Relaxed structures: In0.3125Ga0.6875As0.125Sb0.875/In0.25Al0.75As0.1875Sb0.8125 on AlSb(001)

Each layer is strained to the substrate's lattice, and an alloy is one quasirandom cell.

Bulk In0.3125Ga0.6875As0.125Sb0.875, strained in its (001) plane (2 As, 11 Ga, 5 In and 14 Sb atoms), relaxed in r2SCAN+rVV10:
32
Lattice="8.7186 0 0 0 8.7186 0 0 0 12.4131" pbc="T T T"
Ga 4.359 4.374 0.669
Ga 8.712 4.397 0.686
Ga 4.379 8.703 0.705
In 8.688 8.696 0.747
Sb 2.177 4.384 2.153
Sb 6.534 4.453 2.242
Sb 2.285 8.695 2.275
Sb 6.423 8.604 2.37
In 2.172 2.222 3.875
In 6.548 2.197 3.903
In 2.272 6.493 3.969
Ga 6.448 6.501 3.984
As 4.443 6.447 5.48
Sb 8.65 6.547 5.537
Sb 0.02 2.154 5.63
Sb 4.345 2.271 5.565
Ga 4.374 4.476 6.973
In 4.29 8.61 7.049
Ga 8.712 4.376 7.06
Ga 0.085 8.686 7.145
Sb 2.213 4.397 8.513
Sb 6.511 4.383 8.533
As 2.114 8.693 8.607
Sb 6.612 8.708 8.628
Ga 2.189 2.115 9.988
Ga 2.178 6.614 10.002
Ga 6.52 2.212 10.058
Ga 6.534 6.517 10.083
Sb 8.715 2.259 11.533
Sb 0.013 6.473 11.508
Sb 4.357 2.16 11.582
Sb 4.343 6.559 11.561

A superlattice of the two layers (17 Al, 7 As, 15 Ga, 16 In and 41 Sb atoms), relaxed in r2SCAN:
96
Lattice="8.7186 0 0 0 8.7186 0 0 0 37.0752" pbc="T T T"
Ga 8.714 4.445 0.715
Ga 4.364 4.413 0.811
In 8.686 8.648 0.794
Ga 4.388 8.656 0.79
Sb 2.151 4.414 2.225
Sb 6.564 4.486 2.315
Sb 2.278 8.669 2.33
Sb 6.435 8.577 2.434
In 2.16 2.218 3.898
In 6.56 2.196 3.926
In 2.264 6.497 4.05
Ga 6.456 6.502 4.065
As 4.442 6.446 5.538
Sb 4.344 2.276 5.576
Sb 8.648 6.551 5.603
Sb 0.02 2.149 5.66
Ga 4.372 4.466 7.01
Ga 8.711 4.367 7.087
In 4.29 8.624 7.076
Ga 0.085 8.693 7.181
Sb 2.205 4.391 8.536
Sb 6.513 4.374 8.556
As 2.11 8.694 8.627
Sb 6.615 8.711 8.649
Ga 2.179 2.112 9.995
Ga 2.168 6.613 10.014
Ga 6.527 2.208 10.075
Ga 6.539 6.517 10.09
Sb 8.715 2.261 11.55
Sb 0.009 6.466 11.533
Sb 4.339 6.564 11.545
Sb 4.349 2.15 11.558
Ga 4.353 4.365 13.022
Ga 8.705 4.389 13.13
Ga 4.366 8.707 13.095
In 8.686 8.7 13.168
Sb 2.216 4.37 14.543
Sb 6.474 4.441 14.627
Sb 2.29 8.71 14.677
Sb 6.401 8.62 14.753
In 2.239 2.229 16.289
In 6.473 2.198 16.307
In 2.311 6.489 16.331
Ga 6.377 6.505 16.327
Sb 8.617 6.451 17.751
Sb 0.009 2.247 17.925
As 4.434 6.523 17.921
Sb 4.343 2.173 18.088
Al 8.686 4.411 19.414
Al 4.387 4.505 19.379
Al 4.285 8.553 19.409
In 0.084 8.644 19.454
Sb 2.185 4.488 20.866
As 2.296 8.575 20.91
Sb 6.448 8.619 20.947
Sb 6.531 4.455 20.961
In 2.215 2.097 22.367
Al 2.203 6.632 22.436
In 6.529 2.157 22.559
Al 6.543 6.562 22.559
Sb 0.042 6.584 24.015
Sb 4.341 6.567 24.029
Sb 0.071 2.138 24.186
Sb 4.305 2.14 24.199
Al 0.009 4.418 25.573
Al 4.357 4.398 25.551
Al 0.11 8.654 25.691
Al 4.264 8.663 25.671
Sb 6.515 4.392 27.115
Sb 2.205 4.479 27.051
As 2.202 8.59 27.058
Sb 6.531 8.693 27.115
In 2.199 2.093 28.506
Al 6.517 2.168 28.614
Al 2.29 6.639 28.584
Al 6.414 6.562 28.692
Sb 0.031 6.505 30.006
Sb 8.67 2.22 30.145
As 4.312 6.599 30.074
Sb 4.403 2.14 30.206
Al 4.332 4.513 31.463
Al 0.024 4.414 31.606
Al 4.271 8.578 31.637
In 0.087 8.667 31.752
Sb 6.492 4.493 33.02
Sb 2.23 4.451 33.077
As 2.317 8.619 33.183
Sb 6.42 8.612 33.196
Al 2.24 6.614 34.633
In 2.263 2.118 34.672
In 6.487 2.243 34.676
Al 6.503 6.499 34.74
Sb 0.032 6.486 36.122
Sb 0 2.252 36.321
Sb 4.346 6.526 36.282
Sb 4.388 2.183 36.476
